Relaxed structures: P42/mnm TaO2(100) on P63/mmc Nb2AlC(0001)

8 cells of TaO2(100) on 13 of Nb2AlC(0001), with [001] along [7-5-20]; the film is strained by −2.2% and −2.3% in the plane and +2.8% along its normal. The learned potential PET-MAD placed the film on the substrate, for up to three pairs of terminations. DFT then relaxed up to 6 Å on each side of the interface, with the rest of the substrate held and the rest of the film rigid, and the same atoms of each slab alone.

The strained slab of P42/mnm TaO2(100) alone (80 O and 40 Ta atoms), relaxed in r2SCAN+rVV10:
120
Lattice="-3.0966 10.7269 0 -7.7415 -8.0452 0 0 0 25.6" pbc="T T F"
O -8.861 -2.55 6.571
O -9.566 0.006 6.55
O -4.984 1.475 6.568
O -5.7 4.028 6.552
O -8.278 -5.332 6.82
O -4.408 -1.309 6.821
O -10.552 2.702 6.781
O -6.679 6.726 6.78
Ta -8.024 -3.669 7.823
Ta -4.153 0.354 7.823
Ta -9.493 1.407 7.797
Ta -5.623 5.43 7.797
Ta -7.305 -6.521 7.902
Ta -3.434 -2.498 7.902
Ta -8.838 -1.161 8.034
Ta -4.967 2.861 8.034
O -6.411 -4.811 8.502
O -2.54 -0.788 8.501
O -8.752 3.214 8.534
O -4.882 7.237 8.535
O -7.081 -2.094 8.582
O -7.892 0.579 8.623
O -3.21 1.929 8.583
O -4.021 4.601 8.622
O -6.873 5.186 9.202
O -3.002 9.208 9.202
O -4.571 -2.841 9.329
O -5.294 -0.102 9.28
O -0.7 1.181 9.33
O -1.424 3.921 9.281
O -6.212 2.51 9.363
O -2.341 6.533 9.363
Ta -5.323 -4.58 10.302
Ta -6.105 -1.758 10.347
Ta -1.452 -0.557 10.302
Ta -2.234 2.264 10.348
Ta -7.721 3.636 10.322
Ta -3.85 7.659 10.322
Ta -6.857 0.758 10.37
Ta -2.987 4.781 10.37
O -6.176 -6.17 11.249
O -6.867 -3.497 11.226
O -2.305 -2.148 11.249
O -7.703 -0.868 11.247
O -2.997 0.525 11.227
O -8.415 1.869 11.227
O -3.832 3.155 11.247
O -4.545 5.891 11.227
O -4.153 -4.17 11.822
O -0.282 -0.147 11.822
O -6.484 3.884 11.818
O -2.613 7.906 11.818
O -4.936 -1.502 11.867
O -5.729 1.216 11.867
O -1.066 2.521 11.867
O -1.858 5.238 11.866
Ta -7.277 -6.516 12.835
Ta -8.051 -3.834 12.835
Ta -3.406 -2.493 12.835
Ta -8.825 -1.152 12.835
Ta -4.181 0.188 12.835
Ta -9.6 1.529 12.835
Ta -4.955 2.87 12.835
Ta -5.729 5.552 12.835
O -6.568 -4.862 13.866
O -7.342 -2.18 13.866
O -2.697 -0.839 13.866
O -8.116 0.501 13.866
O -3.471 1.842 13.866
O -8.891 3.183 13.866
O -4.246 4.524 13.866
O -5.02 7.206 13.866
O -4.598 -2.836 14.407
O -5.372 -0.155 14.407
O -0.727 1.186 14.407
O -6.146 2.527 14.407
O -1.501 3.868 14.407
O -6.92 5.209 14.407
O -2.276 6.55 14.407
O -3.05 9.232 14.407
Ta -5.357 -4.504 15.357
Ta -6.131 -1.822 15.357
Ta -1.486 -0.482 15.357
Ta -6.905 0.859 15.357
Ta -2.26 2.2 15.357
Ta -7.679 3.541 15.357
Ta -3.034 4.882 15.357
Ta -3.808 7.564 15.357
O -6.133 -6.185 16.36
O -6.907 -3.503 16.36
O -2.263 -2.162 16.36
O -7.682 -0.821 16.36
O -3.037 0.52 16.36
O -8.456 1.86 16.36
O -3.811 3.201 16.36
O -4.585 5.883 16.36
O -4.344 -4.213 17.11
O -5.118 -1.531 17.11
O -0.473 -0.191 17.11
O -5.893 1.15 17.11
O -1.248 2.491 17.11
O -6.667 3.832 17.11
O -2.022 5.173 17.11
O -2.796 7.855 17.11
Ta -7.34 -6.528 17.782
Ta -8.114 -3.846 17.782
Ta -3.469 -2.505 17.782
Ta -8.888 -1.165 17.782
Ta -4.243 0.176 17.782
Ta -9.662 1.517 17.782
Ta -5.017 2.858 17.782
Ta -5.791 5.54 17.782
O -7.301 -5.065 19.052
O -8.075 -2.383 19.052
O -3.43 -1.043 19.052
O -8.849 0.298 19.052
O -4.204 1.639 19.052
O -9.623 2.98 19.052
O -4.978 4.321 19.052
O -5.752 7.002 19.052

The interface (26 Al, 26 C, 52 Nb, 80 O and 40 Ta atoms), relaxed in r2SCAN+rVV10:
224
Lattice="-3.0966 10.7269 0 -7.7415 -8.0452 0 0 0 38.4" pbc="T T F"
Nb -7.739 -6.259 6.623
Nb -6.191 -3.577 6.623
Nb -7.739 -0.895 6.623
Nb -4.642 -0.895 6.623
Nb -1.546 -0.895 6.623
Nb -9.287 1.787 6.623
Nb -6.191 1.787 6.623
Nb -3.094 1.787 6.623
Nb -7.739 4.468 6.623
Nb -4.642 4.468 6.623
Nb -1.546 4.468 6.623
Nb -6.191 7.15 6.623
Nb -3.094 7.15 6.623
C -6.19 -5.366 7.793
C -7.739 -2.684 7.793
C -4.642 -2.684 7.793
C -9.287 -0.003 7.793
C -6.19 -0.003 7.793
C -3.094 -0.003 7.793
C -10.835 2.679 7.793
C -7.739 2.679 7.793
C -4.642 2.679 7.793
C -1.546 2.679 7.793
C -6.19 5.361 7.793
C -3.094 5.361 7.793
C -4.642 8.043 7.793
Nb -7.737 -4.471 9.045
Nb -4.641 -4.471 9.045
Nb -9.285 -1.789 9.045
Nb -6.189 -1.789 9.045
Nb -3.092 -1.789 9.045
Nb -7.737 0.893 9.045
Nb -4.641 0.893 9.045
Nb -1.544 0.893 9.045
Nb -9.285 3.575 9.045
Nb -6.189 3.575 9.045
Nb -3.092 3.575 9.045
Nb -4.641 6.256 9.045
Nb -3.092 8.938 9.045
Al -7.741 -6.257 11.281
Al -6.193 -3.576 11.281
Al -7.741 -0.894 11.281
Al -4.645 -0.894 11.281
Al -1.548 -0.894 11.281
Al -9.29 1.788 11.281
Al -6.193 1.788 11.281
Al -3.097 1.788 11.281
Al -7.742 4.47 11.281
Al -4.645 4.47 11.281
Al -1.548 4.47 11.281
Al -6.193 7.151 11.281
Al -3.097 7.151 11.281
Nb -7.732 -4.483 13.505
Nb -4.644 -4.471 13.526
Nb -9.288 -1.789 13.507
Nb -6.195 -1.782 13.509
Nb -3.097 -1.796 13.514
Nb -7.77 0.902 13.527
Nb -4.659 0.892 13.497
Nb -1.536 0.872 13.522
Nb -9.302 3.562 13.546
Nb -6.218 3.578 13.523
Nb -3.092 3.552 13.5
Nb -4.647 6.251 13.512
Nb -3.095 8.934 13.544
C -7.738 -2.674 14.745
C -6.217 0.024 14.745
C -3.105 0.004 14.749
C -1.525 2.654 14.744
C -3.076 5.331 14.733
C -6.201 -5.359 14.78
C -4.629 -2.666 14.781
C -9.303 0.006 14.792
C -7.785 2.687 14.801
C -4.662 2.672 14.753
C -6.189 5.379 14.794
C -4.628 8.04 14.768
C -3.096 10.71 14.811
Nb -7.744 -6.269 16.041
Nb -6.2 -3.549 15.986
Nb -7.741 -0.867 16.01
Nb -1.577 -0.9 16.018
Nb -4.684 -0.832 15.978
Nb -6.228 1.808 15.994
Nb -3.09 1.798 15.979
Nb -1.516 4.431 15.973
Nb -7.747 4.488 16.028
Nb -4.612 4.457 15.962
Nb -3.081 7.071 16.011
Nb -6.162 7.197 16.028
Nb -9.313 1.778 16.121
Al -4.656 -4.379 18.071
Al -9.098 -1.995 18.147
Al -6.269 -1.818 18.145
Al -3.593 8.526 18.123
Al -7.58 -4.519 18.204
Al -3.299 -1.524 18.237
Al -4.624 1.181 18.151
Al -6.076 3.632 18.165
Al -1.705 0.86 18.267
Al -2.934 3.506 18.314
Al -9.054 3.548 18.487
Al -4.488 5.782 18.465
Al -8.132 0.573 18.553
O -2.031 2.486 19.637
O -7.406 3.661 19.629
O -3.04 5.025 19.568
O -4.657 -4.365 19.845
O -1.048 0.037 19.792
O -6.849 0.777 19.843
O -5.903 -1.871 19.881
O -3.569 8.09 19.858
Ta -7.98 -6.301 20.504
Ta -8.97 -3.731 20.56
Ta -9.691 -1.15 20.623
Ta -5.028 -0.09 20.579
Ta -10.306 1.623 20.557
Ta -5.806 2.382 20.608
Ta -6.342 5.084 20.609
Ta -4.226 -2.657 20.765
O -5.828 6.975 21.528
O -4.28 1.596 21.636
O -7.45 -4.736 21.698
O -8.252 -2.157 21.674
O -3.53 -1.034 21.736
O -9.083 0.444 21.782
O -9.849 3.215 21.756
O -5.132 4.153 21.788
O -3.272 6.394 22.033
O -1.536 1.182 22.135
O -7.132 2.365 22.134
O -2.421 3.807 22.116
O -7.738 5.101 22.143
O -6.194 -0.227 22.216
O -3.869 9.204 22.17
O -5.446 -2.893 22.254
Ta -6.127 -4.657 23.14
Ta -2.229 -0.473 23.106
Ta -3.051 2.12 23.103
Ta -4.619 7.522 23.1
Ta -6.963 -1.864 23.157
Ta -7.723 0.709 23.177
Ta -8.508 3.502 23.151
Ta -3.858 4.831 23.175
O -5.38 5.9 24.129
O -6.872 -6.192 24.216
O -7.619 -3.537 24.19
O -2.946 -2.204 24.175
O -8.409 -0.958 24.217
O -3.741 0.481 24.189
O -9.169 1.834 24.202
O -4.526 3.111 24.189
O -3.354 7.829 24.607
O -4.965 -4.193 24.696
O -5.721 -1.541 24.703
O -1.084 -0.213 24.716
O -6.527 1.135 24.724
O -1.844 2.483 24.671
O -7.269 3.823 24.693
O -2.66 5.132 24.697
Ta -8.09 -6.583 25.671
Ta -8.864 -3.902 25.671
Ta -4.219 -2.561 25.671
Ta -9.638 -1.22 25.671
Ta -4.994 0.121 25.671
Ta -10.413 1.462 25.671
Ta -5.768 2.803 25.671
Ta -6.542 5.484 25.671
O -7.381 -4.93 26.701
O -8.155 -2.248 26.701
O -3.51 -0.907 26.701
O -8.93 0.434 26.701
O -4.285 1.775 26.701
O -9.704 3.116 26.701
O -5.059 4.456 26.701
O -5.833 7.138 26.701
O -5.411 -2.904 27.242
O -6.185 -0.222 27.242
O -1.54 1.119 27.242
O -6.96 2.459 27.242
O -2.315 3.8 27.242
O -7.734 5.141 27.242
O -3.089 6.482 27.242
O -3.863 9.164 27.242
Ta -6.17 -4.572 28.193
Ta -6.944 -1.89 28.193
Ta -2.299 -0.549 28.193
Ta -7.718 0.792 28.193
Ta -3.073 2.132 28.193
Ta -8.492 3.473 28.193
Ta -3.847 4.814 28.193
Ta -4.622 7.496 28.193
O -6.946 -6.252 29.195
O -7.721 -3.571 29.195
O -3.076 -2.23 29.195
O -8.495 -0.889 29.195
O -3.85 0.452 29.195
O -9.269 1.793 29.195
O -4.624 3.134 29.195
O -5.398 5.815 29.195
O -5.157 -4.281 29.945
O -5.932 -1.599 29.945
O -1.287 -0.258 29.945
O -6.706 1.083 29.945
O -2.061 2.424 29.945
O -7.48 3.764 29.945
O -2.835 5.105 29.945
O -3.609 7.787 29.945
Ta -8.153 -6.596 30.617
Ta -8.927 -3.914 30.617
Ta -4.282 -2.573 30.617
Ta -9.701 -1.232 30.617
Ta -5.056 0.109 30.617
Ta -10.475 1.449 30.617
Ta -5.83 2.79 30.617
Ta -6.605 5.472 30.617
O -8.114 -5.133 31.887
O -8.888 -2.451 31.887
O -4.243 -1.11 31.887
O -9.662 0.231 31.887
O -5.017 1.571 31.887
O -10.436 2.912 31.887
O -5.791 4.253 31.887
O -6.566 6.935 31.887
